Relaxed structures from a DFT study of the reaction Si-O + HBr → Si-Br + H-O of one molecule with one Si-O bond in organosilicate glass (SiCOH) with one methyl group to each Si (modelled as Si22C22O33H66)

They can include metastable forms, forms that only their symmetry keeps from distorting, and reference structures, such as a clean host or a free molecule. Many lattices were held, and may come from another functional. Learned potentials proposed many of the starting structures, and made any amorphous part.

A cell of the film after the reaction (1 Br, 22 C, 67 H, 33 O and 22 Si atoms), relaxed in r2SCAN+rVV10:
145
Lattice="11.9226 0.101 -0.072 0.0994 11.7058 -0.0318 -0.0716 -0.0326 11.9666" pbc="T T T"
O 8.61 10.906 0.279
Si 10.237 10.885 0.345
O 6.063 0.09 0.398
O 10.629 0.706 0.645
Si 4.022 3.576 0.657
Si 4.531 0.415 0.801
O 0.979 1.918 0.875
O 4.28 1.997 0.962
O 7.356 4.178 1.009
H 7.337 7.295 1.039
H 0.269 5.6 1.115
Si 7.454 11.407 1.305
H 4.214 8.674 1.516
H 10.484 8.724 1.492
H 2.536 9.216 1.516
Si 11.509 1.689 1.582
H 8.342 1.924 1.645
H 2.893 7.491 1.634
C 10.862 9.738 1.648
H 11.958 9.693 1.637
O 10.691 3.083 1.753
C 7.074 6.872 2.01
C 3.227 8.485 1.951
H 4.008 5.596 2.058
H 5.984 6.878 2.1
C 4.087 4.519 2.233
Si 7.774 5.191 2.212
C 0.268 5.406 2.193
O 7.149 10.098 2.232
O 4.365 11.428 2.208
C 7.872 1.185 2.3
O 9.396 5.305 2.279
H 1.218 4.926 2.443
Si 10.746 4.474 2.602
H 10.544 10.055 2.646
H 0.231 6.374 2.704
H 7.025 1.678 2.787
H 5.02 4.33 2.772
H 7.463 7.546 2.778
H 3.259 4.228 2.886
H 8.589 0.92 3.085
H 6.695 10.231 3.075
C 11.807 0.917 3.233
H 0.681 11.679 3.23
H 2.363 1.711 3.285
H 10.858 0.544 3.633
O 7.253 4.466 3.579
Si 3.278 8.616 3.797
Si 3.998 11.591 3.77
H 0.266 1.547 4.022
C 3.059 1.493 4.098
H 3.837 2.263 4.086
O 10.827 4.084 4.178
H 0.89 8.288 4.201
O 3.276 10.226 4.227
O 4.666 7.918 4.319
H 1.791 6.796 4.543
C 1.811 7.886 4.637
Br 5.908 11.729 4.96
H 2.537 1.546 5.055
Si 7.25 4.906 5.149
H 11.037 7.228 5.109
O 6.674 6.424 5.243
H 9.189 1.785 5.466
Si 10.164 4.035 5.663
O 8.791 4.915 5.671
Si 5.38 7.32 5.659
H 1.805 8.134 5.704
H 5.234 3.646 5.768
H 1.146 11.267 5.922
H 6.703 2.687 6.003
H 9.568 7.578 6.03
C 6.272 3.687 6.111
C 10.659 7.508 6.097
C 9.848 2.295 6.178
H 6.63 9.335 6.18
H 10.774 1.715 6.257
O 4.307 6.322 6.389
H 11.057 8.494 6.351
H 2.774 11.343 6.603
O 11.188 4.753 6.703
C 5.917 8.713 6.728
C 1.716 11.508 6.825
H 5.071 9.351 7.008
H 1.467 0.864 7.088
H 9.362 2.276 7.16
H 6.273 3.948 7.174
Si 11.118 6.243 7.366
H 2.346 4.228 7.641
H 6.427 8.371 7.629
H 3.947 3.456 7.688
H 8.515 11.277 7.845
Si 4.088 5.911 7.953
O 1.415 8.903 7.962
H 4.022 1.023 8.142
C 3.33 4.245 8.122
O 0.654 6.402 8.114
Si 1.182 10.482 8.25
O 11.522 10.854 8.425
O 10.01 6.19 8.565
O 3.145 7.034 8.647
O 5.546 5.997 8.683
Si 1.608 7.52 8.807
O 9.99 8.766 8.929
C 8.765 11.343 8.909
H 5.083 11.506 8.961
C 4.34 0.676 9.129
H 8.827 0.691 9.189
H 3.192 4.015 9.185
O 7.736 7.43 9.167
Si 10.249 10.329 9.287
H 7.12 2.863 9.432
Si 9.339 7.369 9.46
H 7.904 10.993 9.488
H 4.95 1.471 9.575
O 2.054 10.836 9.581
H 0.314 4.084 9.76
Si 6.412 6.754 9.833
H 4.997 8.754 10.008
Si 2.905 0.291 10.221
H 11.139 2.902 10.211
O 1.999 1.62 10.435
C 7.459 2.829 10.473
H 8.548 2.954 10.479
C 11.872 3.636 10.564
C 1.306 7.769 10.605
C 5.417 8.028 10.712
O 6.991 5.623 10.842
H 0.394 8.333 10.818
H 7.227 1.837 10.875
O 10.687 10.39 10.856
H 2.143 8.342 11.019
H 1.264 6.806 11.128
H 11.349 4.343 11.214
C 9.681 7.097 11.248
H 4.577 7.564 11.242
H 6.023 8.575 11.443
Si 1.342 2.68 11.474
O 5.062 4.016 11.539
Si 6.684 4.163 11.468
H 9.407 6.082 11.546
H 10.737 7.249 11.479
O 3.55 11.469 11.639
O 2.498 3.742 11.918
H 9.098 7.788 11.866

A cell of the film after the gas was taken out (22 C, 66 H, 33 O and 22 Si atoms), relaxed in r2SCAN+rVV10:
143
Lattice="11.9226 0.101 -0.072 0.0994 11.7058 -0.0318 -0.0716 -0.0326 11.9666" pbc="T T T"
O 2.198 3.63 0.107
O 0.756 1.408 0.225
O 6.152 0.218 0.407
Si 4.568 0.594 0.466
O 4.409 2.196 0.492
Si 3.692 3.635 0.756
Si 10.051 10.563 0.845
O 6.999 4.576 1.039
H 2.948 8.776 1.12
O 8.44 10.615 1.112
O 10.551 0.333 1.176
H 4.537 7.997 1.17
H 3.075 7.025 1.358
H 8.024 7.458 1.438
Si 11.761 1.365 1.49
H 8.395 2.035 1.577
H 0.236 5.555 1.561
C 3.532 7.988 1.609
Si 7.27 11.611 1.631
H 11.919 9.228 1.686
O 11.103 2.818 1.786
H 10.414 8.306 1.779
O 4.054 11.673 1.801
C 10.85 9.299 1.92
C 7.845 1.475 2.339
O 9.306 4.649 2.278
Si 7.774 5.176 2.329
C 7.712 7.014 2.386
C 3.663 4.008 2.557
C 0.085 5.306 2.618
H 6.692 7.351 2.593
H 7.038 2.12 2.701
Si 10.748 4.08 2.737
H 3.299 5.021 2.755
O 6.356 10.851 2.766
H 1.358 11.391 2.788
C 0.833 0.679 2.995
H 4.683 3.952 2.953
H 1.048 4.992 3.029
H 10.748 9.56 2.98
H 3.036 3.304 3.114
H 11.694 6.317 3.067
H 8.532 1.293 3.174
H 1.669 1.358 3.19
H 8.354 7.41 3.181
Si 4.797 11.17 3.175
Si 3.61 8.294 3.429
O 7.034 4.518 3.632
O 4.046 9.851 3.705
H 0.214 0.642 3.897
H 1.187 8.534 3.853
O 4.778 7.346 4.078
H 5.06 1.699 4.174
O 10.702 3.537 4.277
C 2.024 8.022 4.339
H 1.785 6.956 4.401
C 4.614 0.759 4.511
H 3.575 0.961 4.792
H 11.492 7.579 5.125
Si 7.184 4.8 5.23
H 5.146 0.437 5.412
H 9.743 7.342 5.367
H 2.098 8.403 5.365
O 6.735 6.33 5.53
O 8.753 4.715 5.613
Si 5.369 7.201 5.589
H 6.326 9.445 5.615
Si 10.121 3.856 5.764
H 5.144 3.597 5.899
C 10.691 7.567 5.867
H 9.217 1.592 6.093
H 6.577 2.562 6.05
H 0.112 11.419 6.113
C 6.199 3.58 6.19
H 1.869 11.263 6.21
H 10.621 8.567 6.306
C 5.742 8.85 6.326
O 4.251 6.36 6.431
O 11.159 4.816 6.572
H 4.824 9.402 6.555
C 9.808 2.295 6.69
C 0.979 11.591 6.759
H 0.966 0.963 6.964
H 10.73 1.79 6.987
Si 10.984 6.318 7.19
H 6.334 8.744 7.241
H 6.263 3.821 7.256
H 3.742 1.169 7.561
H 9.243 2.519 7.602
H 2.241 4.374 7.81
H 3.863 3.691 8.037
Si 3.91 6.158 8.008
O 0.969 9.056 7.981
O 0.416 6.498 8.124
O 9.714 6.311 8.218
H 8.313 11.341 8.222
H 4.833 11.545 8.153
C 3.193 4.502 8.336
Si 0.832 10.634 8.327
C 4.219 0.767 8.461
O 2.89 7.337 8.46
H 4.981 1.484 8.785
O 5.298 6.366 8.832
Si 1.335 7.676 8.762
O 11.325 11.008 8.984
O 9.917 8.785 9.068
O 7.598 7.568 9.204
C 8.516 11.298 9.297
H 3.003 4.391 9.409
Si 9.198 7.346 9.359
H 5.203 9.49 9.404
O 2.037 11.008 9.353
H 5.992 3.67 9.487
H 8.537 0.62 9.69
H 11.173 2.874 9.69
H 0.197 4.269 9.75
Si 10.021 10.302 9.657
Si 2.985 0.469 9.796
H 7.638 10.873 9.796
Si 6.147 7.277 9.876
H 7.677 3.862 10.002
O 2.167 1.845 10.086
C 11.757 3.558 10.317
C 5.309 8.855 10.289
C 6.662 3.639 10.351
C 1.137 7.845 10.586
H 4.305 8.679 10.685
H 6.656 2.622 10.759
H 0.14 8.175 10.887
H 1.855 8.592 10.943
C 9.634 6.696 11.028
H 5.874 9.42 11.039
H 11.083 3.983 11.069
H 10.707 6.496 11.096
H 1.362 6.898 11.092
O 3.83 11.667 11.121
Si 1.214 2.557 11.199
H 9.105 5.762 11.242
O 6.385 6.385 11.218
O 10.244 10.155 11.261
Si 6.111 4.838 11.638
H 9.372 7.415 11.808
O 4.509 4.705 11.923

A cell of the film with the gas or its products, at a minimum along the reaction's path (1 Br, 22 C, 67 H, 33 O and 22 Si atoms), relaxed in r2SCAN+rVV10:
145
Lattice="11.9226 0.101 -0.072 0.0994 11.7058 -0.0318 -0.0716 -0.0326 11.9666" pbc="T T T"
H 9.306 7.019 -0.075
O 0.713 1.349 0.184
O 4.446 4.871 0.233
O 2.142 3.579 0.352
Si 4.676 0.715 0.637
O 6.285 0.422 0.711
O 4.436 2.304 0.732
O 6.976 4.524 0.946
Si 9.963 10.515 0.89
Si 3.627 3.695 1.007
H 2.923 8.927 1.122
H 3.234 7.181 1.25
H 4.583 8.316 1.182
O 10.627 0.186 1.293
H 7.95 7.44 1.349
H 11.879 9.058 1.362
O 8.43 10.605 1.441
Si 11.781 1.301 1.495
H 0.134 5.558 1.457
H 10.372 8.14 1.475
C 3.571 8.17 1.579
C 10.835 9.105 1.693
O 11.093 2.745 1.765
O 4.074 11.703 1.879
Si 7.304 11.637 1.969
H 8.572 1.957 2.112
O 9.271 4.568 2.203
Si 7.753 5.128 2.239
C 7.692 6.969 2.3
C 11.95 5.39 2.441
H 6.679 7.29 2.561
Si 10.726 4.036 2.668
C 7.965 1.386 2.821
C 3.575 4.072 2.806
H 10.831 9.236 2.782
H 1.441 11.416 2.827
H 1.011 4.993 2.884
C 0.924 0.714 2.988
H 3.222 5.092 2.985
H 11.633 6.284 2.988
O 6.285 10.86 2.99
H 1.765 1.406 3.1
H 8.364 7.36 3.074
H 7.207 2.064 3.225
H 4.596 4.018 3.203
Si 4.712 11.215 3.309
H 2.942 3.384 3.375
Si 3.574 8.357 3.415
H 8.622 1.073 3.642
O 7.015 4.517 3.57
H 1.14 8.454 3.776
O 3.905 9.918 3.81
H 0.342 0.735 3.916
O 4.789 7.444 4.027
O 10.705 3.535 4.224
H 4.94 1.765 4.251
H 1.781 6.875 4.272
C 1.982 7.951 4.264
C 4.498 0.831 4.613
H 3.457 1.034 4.882
H 11.376 7.727 5.141
Si 7.207 4.841 5.157
H 2.018 8.289 5.307
O 6.747 6.371 5.437
H 5.032 0.539 5.523
O 8.785 4.795 5.512
Si 5.408 7.278 5.523
H 9.649 7.52 5.527
H 6.44 9.492 5.546
Si 10.149 3.933 5.698
H 5.199 3.633 5.891
H 6.641 2.614 6.041
C 10.643 7.696 5.953
H 9.178 1.726 6.204
C 6.258 3.632 6.167
C 5.856 8.906 6.265
O 11.218 4.92 6.434
O 4.275 6.472 6.377
H 10.643 8.674 6.446
H 0.145 11.511 6.414
H 4.964 9.486 6.527
H 1.907 11.414 6.486
C 9.838 2.433 6.718
H 10.763 1.906 6.965
C 1.013 11.687 7.059
H 6.333 3.894 7.228
Si 11.03 6.365 7.168
H 6.468 8.767 7.162
H 0.966 1.053 7.31
H 3.654 1.124 7.615
H 2.269 4.492 7.604
H 9.357 2.722 7.66
H 8.632 10.555 7.668
H 3.851 3.714 7.791
Si 3.971 6.189 7.947
O 0.491 6.541 8.052
O 1.095 9.103 8.148
H 4.777 11.496 8.139
C 3.215 4.525 8.156
O 9.807 6.222 8.243
C 4.215 0.737 8.471
O 2.962 7.326 8.505
Si 0.915 10.654 8.584
H 8.508 0.287 8.741
H 5.019 1.447 8.691
O 5.376 6.372 8.749
C 8.59 10.9 8.707
Si 1.404 7.652 8.809
H 7.634 10.568 9.126
H 2.99 4.324 9.208
O 11.396 10.904 9.249
O 7.696 7.478 9.265
O 10.101 8.586 9.305
H 5.311 9.485 9.265
Si 9.283 7.178 9.449
H 11.445 2.976 9.542
H 5.258 3.835 9.589
O 2.108 11.049 9.627
H 7.027 3.841 9.71
Si 9.996 10.18 9.655
H 0.473 4.348 9.82
Si 6.19 7.263 9.842
Si 3.112 0.509 9.929
O 2.346 1.91 10.243
C 5.405 8.889 10.178
C 6.099 3.694 10.271
C 0.018 3.509 10.358
H 6.076 2.662 10.627
C 1.172 7.655 10.637
H 4.4 8.763 10.592
H 0.157 7.932 10.932
H 5.996 9.468 10.899
Br 9.014 2.065 10.982
H 11.176 4.01 10.958
H 9.123 5.394 11.137
C 9.611 6.373 11.07
H 1.409 6.675 11.069
H 1.864 8.381 11.078
O 3.998 0.092 11.235
H 10.684 6.226 11.22
O 6.266 6.397 11.22
Si 1.274 2.551 11.292
O 9.798 10.297 11.256
H 7.825 1.413 11.448
Si 5.924 4.872 11.675

A cell of the film with the gas or its products, at a minimum along the reaction's path (1 Br, 22 C, 67 H, 33 O and 22 Si atoms), relaxed in r2SCAN+rVV10:
145
Lattice="11.9226 0.101 -0.072 0.0994 11.7058 -0.0318 -0.0716 -0.0326 11.9666" pbc="T T T"
O 0.494 1.475 0.048
H 9.209 7.141 -0.028
O 4.477 4.779 0.23
O 2.175 3.483 0.445
O 6.175 0.194 0.545
Si 4.602 0.599 0.583
O 4.481 2.206 0.678
Si 9.98 10.565 0.83
Si 3.693 3.591 1.022
O 7.002 4.584 1.027
H 4.556 8.162 1.208
H 2.896 8.773 1.154
O 10.554 0.273 1.28
H 3.205 7.035 1.338
H 11.936 9.17 1.339
O 8.427 10.571 1.324
Si 11.711 1.39 1.447
H 10.456 8.209 1.447
H 0.202 5.545 1.452
H 7.924 7.523 1.462
C 3.551 8.033 1.627
C 10.887 9.191 1.657
H 8.397 1.991 1.782
O 11.026 2.811 1.797
Si 7.256 11.582 1.8
O 4.041 11.648 1.881
O 9.302 4.71 2.281
Si 7.76 5.202 2.324
C 7.654 7.039 2.403
C 7.825 1.437 2.532
C 0.101 5.304 2.516
H 6.632 7.343 2.648
H 1.455 11.477 2.64
Si 10.74 4.115 2.712
H 10.865 9.338 2.743
C 0.963 0.779 2.837
C 3.7 3.949 2.826
H 1.82 1.456 2.892
H 7.016 2.091 2.875
H 1.077 4.968 2.876
O 6.308 10.823 2.909
H 3.348 4.967 3.023
H 11.76 6.325 2.975
H 4.73 3.898 3.195
H 8.308 7.434 3.19
Si 4.742 11.152 3.279
H 8.488 1.242 3.384
H 3.084 3.256 3.408
Si 3.578 8.285 3.456
O 7.045 4.536 3.638
H 0.452 0.801 3.806
H 1.144 8.435 3.825
O 3.958 9.845 3.794
O 4.771 7.36 4.092
H 5.013 1.676 4.277
O 10.736 3.615 4.265
C 1.983 7.943 4.329
H 1.771 6.871 4.38
C 4.542 0.746 4.608
H 3.499 0.969 4.862
Si 7.207 4.813 5.237
H 11.357 7.63 5.198
H 2.026 8.321 5.358
H 5.05 0.42 5.521
O 6.725 6.33 5.548
O 8.78 4.763 5.614
Si 5.377 7.228 5.598
H 9.627 7.439 5.576
H 6.408 9.444 5.603
Si 10.154 3.909 5.753
H 5.192 3.583 5.921
H 6.633 2.557 6.037
C 10.619 7.622 6.005
H 9.207 1.664 6.091
C 6.251 3.57 6.199
H 0.212 11.387 6.164
C 5.802 8.872 6.316
H 1.965 11.313 6.368
O 4.237 6.433 6.453
H 10.618 8.613 6.471
H 4.904 9.456 6.542
O 11.199 4.861 6.566
C 9.852 2.339 6.663
H 10.778 1.804 6.888
C 1.03 11.609 6.858
H 0.961 0.987 7.049
H 6.389 8.75 7.232
H 6.327 3.794 7.269
Si 10.997 6.324 7.259
H 3.677 1.159 7.631
H 9.358 2.555 7.617
H 2.249 4.429 7.791
H 8.309 10.405 7.781
H 3.869 3.712 7.869
Si 3.938 6.174 8.028
O 0.451 6.532 8.145
O 1.063 9.09 8.083
H 4.731 11.491 8.182
C 3.23 4.499 8.276
O 9.769 6.202 8.332
Si 0.838 10.659 8.426
C 4.177 0.737 8.508
H 8.399 0.258 8.644
O 2.922 7.317 8.566
H 4.988 1.418 8.79
O 5.341 6.376 8.825
Si 1.367 7.682 8.836
C 8.435 10.883 8.759
O 11.277 10.943 8.996
H 3.089 4.291 9.342
O 7.655 7.49 9.318
O 10.048 8.61 9.282
H 5.257 9.491 9.323
H 11.619 3.469 9.432
H 7.541 10.673 9.354
Si 9.243 7.203 9.498
O 1.958 11.112 9.52
H 5.44 3.74 9.644
Si 9.941 10.212 9.58
H 7.188 3.955 9.784
Si 2.994 0.514 9.901
Si 6.153 7.279 9.908
H 0.742 4.684 10.03
O 2.276 1.94 10.22
C 5.358 8.9 10.238
C 6.28 3.705 10.342
C 0.168 3.822 10.382
H 6.364 2.681 10.721
C 1.131 7.824 10.658
H 4.354 8.761 10.652
Br 9.097 2.138 10.752
H 10.402 1.566 10.899
H 0.114 8.114 10.929
H 11.292 4.284 10.963
H 1.813 8.595 11.035
H 5.939 9.488 10.957
O 3.772 0.012 11.242
C 9.582 6.487 11.158
H 1.379 6.887 11.172
O 9.933 10.393 11.189
Si 1.255 2.645 11.271
H 9.162 5.48 11.257
O 6.235 6.421 11.291
H 10.657 6.423 11.346
Si 5.968 4.877 11.729

A cell of the film with the gas or its products, at a minimum along the reaction's path (1 Br, 22 C, 67 H, 33 O and 22 Si atoms), relaxed in r2SCAN+rVV10:
145
Lattice="11.9226 0.101 -0.072 0.0994 11.7058 -0.0318 -0.0716 -0.0326 11.9666" pbc="T T T"
O 0.66 1.532 0.041
O 2.173 3.715 0.087
Si 4.644 0.684 0.247
H 6.874 0.934 0.32
O 4.258 2.187 0.68
Si 3.653 3.691 0.772
Si 10.199 10.614 0.798
O 7.046 4.658 0.936
H 2.963 8.735 1.024
H 4.309 7.59 1.117
O 10.656 0.372 1.23
H 0.39 9.306 1.226
H 10.941 8.298 1.282
Si 11.843 1.46 1.407
H 2.651 7.033 1.39
H 8.117 7.549 1.433
H 0.199 5.645 1.522
C 11.284 9.309 1.518
O 8.695 10.49 1.453
O 4.49 11.423 1.483
C 3.345 7.861 1.564
O 11.18 2.882 1.8
O 9.311 4.662 2.242
Si 7.794 5.232 2.253
C 7.776 7.072 2.354
C 3.618 4.197 2.54
H 1.613 11.505 2.502
C 0.06 5.41 2.583
H 6.763 7.43 2.564
H 11.301 9.409 2.609
Br 7.816 1.562 2.707
Si 10.766 4.144 2.722
H 3.312 5.239 2.665
C 1.123 0.799 2.756
H 1.98 1.48 2.791
Si 8.006 11.028 2.819
O 6.482 10.51 2.943
H 4.631 4.11 2.951
H 1.034 5.138 2.996
H 11.64 6.419 3.018
Si 4.928 11.049 2.998
H 2.949 3.569 3.137
H 8.422 7.408 3.174
Si 3.531 8.28 3.358
O 7.005 4.601 3.536
O 3.988 9.845 3.504
H 0.668 0.78 3.753
H 5.025 1.687 3.807
H 1.151 8.612 3.903
O 4.729 7.365 4.005
C 4.632 0.748 4.205
H 10.002 10.993 4.242
O 10.73 3.638 4.274
C 8.985 10.592 4.315
H 3.571 0.886 4.437
C 1.993 8.088 4.368
H 9.051 9.505 4.43
H 1.722 7.034 4.482
H 5.149 0.535 5.147
Si 7.142 4.847 5.14
H 11.337 7.626 5.073
H 8.522 11.002 5.219
H 9.598 7.376 5.389
H 2.132 8.504 5.373
O 8.71 4.776 5.535
O 6.688 6.371 5.471
Si 5.326 7.25 5.517
H 6.3 9.492 5.509
Si 10.081 3.929 5.736
H 6.515 2.581 5.831
H 5.094 3.64 5.768
C 10.565 7.621 5.845
H 11.894 11.62 5.924
H 9.157 1.678 6.006
C 6.152 3.592 6.046
H 1.731 11.365 6.091
C 5.713 8.909 6.227
H 10.504 8.628 6.271
O 4.209 6.438 6.384
H 4.799 9.471 6.45
C 9.723 2.368 6.642
O 11.081 4.89 6.593
C 0.742 -0.001 6.666
H 0.83 1.081 6.812
H 10.621 1.852 6.988
H 6.229 3.757 7.126
H 6.302 8.811 7.145
Si 10.905 6.4 7.182
H 3.645 1.313 7.401
H 9.109 2.596 7.52
H 2.181 4.507 7.842
O 0.869 9.199 7.898
H 8.232 11.258 7.931
H 3.814 3.848 8.047
Si 3.849 6.306 7.964
H 4.699 11.662 7.993
O 0.352 6.628 8.072
O 9.655 6.407 8.234
Si 0.714 10.781 8.226
C 4.117 0.901 8.299
C 3.142 4.658 8.345
O 2.82 7.503 8.347
H 4.906 1.594 8.613
Si 1.267 7.828 8.677
O 5.221 6.552 8.798
O 11.21 11.14 8.895
C 8.373 11.339 9.014
O 9.87 8.886 9.067
O 7.539 7.683 9.208
O 1.917 11.2 9.234
H 8.331 0.697 9.301
H 6.066 3.998 9.309
H 2.98 4.565 9.424
Si 9.137 7.455 9.36
H 5.182 9.659 9.448
Si 9.889 10.446 9.546
H 7.487 10.932 9.511
H 11.164 3.189 9.586
Si 2.894 0.644 9.654
H 0.209 4.564 9.778
H 7.726 4.032 9.926
Si 6.078 7.415 9.873
O 2.115 2.041 9.955
C 6.683 3.824 10.195
C 11.752 3.809 10.273
C 5.276 9.003 10.319
H 6.602 2.767 10.471
C 1.088 8.014 10.5
H 4.27 8.839 10.717
H 0.074 8.297 10.792
H 1.767 8.804 10.84
O 3.639 0.137 11.007
C 9.565 6.828 11.038
H 1.358 7.09 11.025
Si 1.179 2.721 11.102
H 11.076 4.179 11.052
H 10.641 6.653 11.128
H 5.857 9.538 11.079
O 6.279 6.491 11.201
O 10.001 10.444 11.167
H 9.053 5.887 11.261
Si 6.107 4.913 11.566
O 6.113 0.58 11.688
H 9.27 7.556 11.799
O 4.528 4.657 11.872

A cell of the film after the reaction (1 Br, 22 C, 67 H, 33 O and 22 Si atoms), relaxed in r2SCAN+rVV10:
145
Lattice="11.9226 0.101 -0.072 0.0994 11.7058 -0.0318 -0.0716 -0.0326 11.9666" pbc="T T T"
O 0.653 1.526 0.041
O 2.171 3.706 0.098
Si 4.644 0.678 0.244
H 6.874 0.918 0.311
O 4.264 2.184 0.674
Si 3.655 3.685 0.774
Si 10.191 10.593 0.808
O 7.04 4.667 0.943
H 2.951 8.727 1.022
H 4.341 7.636 1.111
O 10.661 0.347 1.233
H 10.898 8.271 1.306
H 0.366 9.255 1.266
Si 11.837 1.45 1.406
H 2.707 7.012 1.379
H 8.082 7.558 1.404
H 0.216 5.617 1.52
C 11.254 9.277 1.544
O 8.682 10.488 1.455
O 4.488 11.422 1.482
C 3.367 7.867 1.559
O 11.159 2.866 1.796
O 9.312 4.672 2.237
Si 7.797 5.246 2.253
C 7.783 7.087 2.342
C 3.634 4.185 2.544
H 1.605 11.506 2.519
C 0.07 5.383 2.581
H 6.778 7.443 2.592
H 11.258 9.378 2.636
Br 7.795 1.574 2.661
Si 10.76 4.133 2.718
H 3.316 5.222 2.68
C 1.119 0.804 2.76
H 1.979 1.482 2.782
Si 7.994 11.043 2.815
H 4.654 4.109 2.939
H 1.041 5.101 2.996
H 11.66 6.397 3.014
O 6.474 10.518 2.954
Si 4.919 11.055 3.002
H 2.984 3.545 3.149
H 8.462 7.43 3.132
Si 3.538 8.283 3.354
O 7.009 4.622 3.54
O 3.973 9.855 3.507
H 0.668 0.8 3.758
H 5.021 1.694 3.806
H 1.153 8.586 3.893
O 4.746 7.384 4.004
C 4.624 0.757 4.205
H 9.986 11.065 4.246
O 10.715 3.625 4.27
C 8.98 10.637 4.316
H 3.563 0.9 4.437
C 1.999 8.067 4.356
H 9.072 9.552 4.434
H 1.738 7.01 4.461
H 5.14 0.544 5.148
Si 7.143 4.864 5.144
H 11.353 7.627 5.074
H 8.501 11.035 5.216
H 9.611 7.386 5.379
H 2.13 8.476 5.365
O 8.709 4.78 5.542
O 6.696 6.389 5.477
Si 5.334 7.268 5.52
H 6.303 9.513 5.52
Si 10.076 3.928 5.734
H 6.502 2.604 5.846
H 5.086 3.667 5.765
C 10.575 7.624 5.842
H 11.871 11.622 5.935
H 9.179 1.664 6.006
C 6.141 3.617 6.052
H 1.71 11.37 6.088
C 5.714 8.927 6.234
H 10.518 8.629 6.271
O 4.211 6.455 6.38
H 4.797 9.485 6.453
C 9.719 2.369 6.646
O 11.086 4.888 6.582
C 0.724 0.001 6.671
H 0.812 1.082 6.821
H 10.617 1.871 7.018
H 6.211 3.791 7.13
Si 10.909 6.397 7.175
H 6.298 8.828 7.155
H 3.647 1.323 7.403
H 9.083 2.596 7.51
H 2.187 4.507 7.811
O 0.873 9.197 7.895
H 8.265 11.289 7.936
H 3.818 3.849 8.037
Si 3.849 6.308 7.958
H 4.707 11.676 7.995
O 0.353 6.624 8.069
O 9.656 6.398 8.224
Si 0.714 10.778 8.229
C 4.12 0.912 8.302
C 3.142 4.658 8.326
O 2.82 7.5 8.354
H 4.905 1.608 8.618
Si 1.265 7.825 8.676
O 5.221 6.547 8.795
O 11.216 11.126 8.914
C 8.387 11.34 9.023
O 9.869 8.874 9.064
O 7.541 7.669 9.207
O 1.923 11.2 9.226
H 8.347 0.69 9.338
H 6.054 3.963 9.327
H 2.964 4.564 9.403
Si 9.139 7.442 9.356
H 5.175 9.647 9.423
H 7.489 10.927 9.493
H 11.16 3.192 9.595
Si 9.892 10.43 9.555
Si 2.896 0.645 9.654
H 0.218 4.558 9.773
H 7.72 4.044 9.922
Si 6.078 7.41 9.869
O 2.114 2.04 9.959
C 6.686 3.819 10.209
C 11.755 3.811 10.276
C 5.282 9.004 10.303
H 6.632 2.765 10.503
C 1.074 8.012 10.499
H 4.281 8.847 10.716
H 0.064 8.317 10.783
H 1.767 8.786 10.848
O 3.636 0.133 11.006
C 9.572 6.806 11.03
H 1.318 7.081 11.024
H 5.872 9.552 11.046
Si 1.177 2.717 11.107
H 11.084 4.193 11.052
H 10.649 6.636 11.115
H 9.066 5.861 11.247
O 6.271 6.492 11.202
O 10.002 10.412 11.177
Si 6.103 4.914 11.57
O 6.11 0.567 11.679
H 9.277 7.526 11.797
O 4.524 4.655 11.873
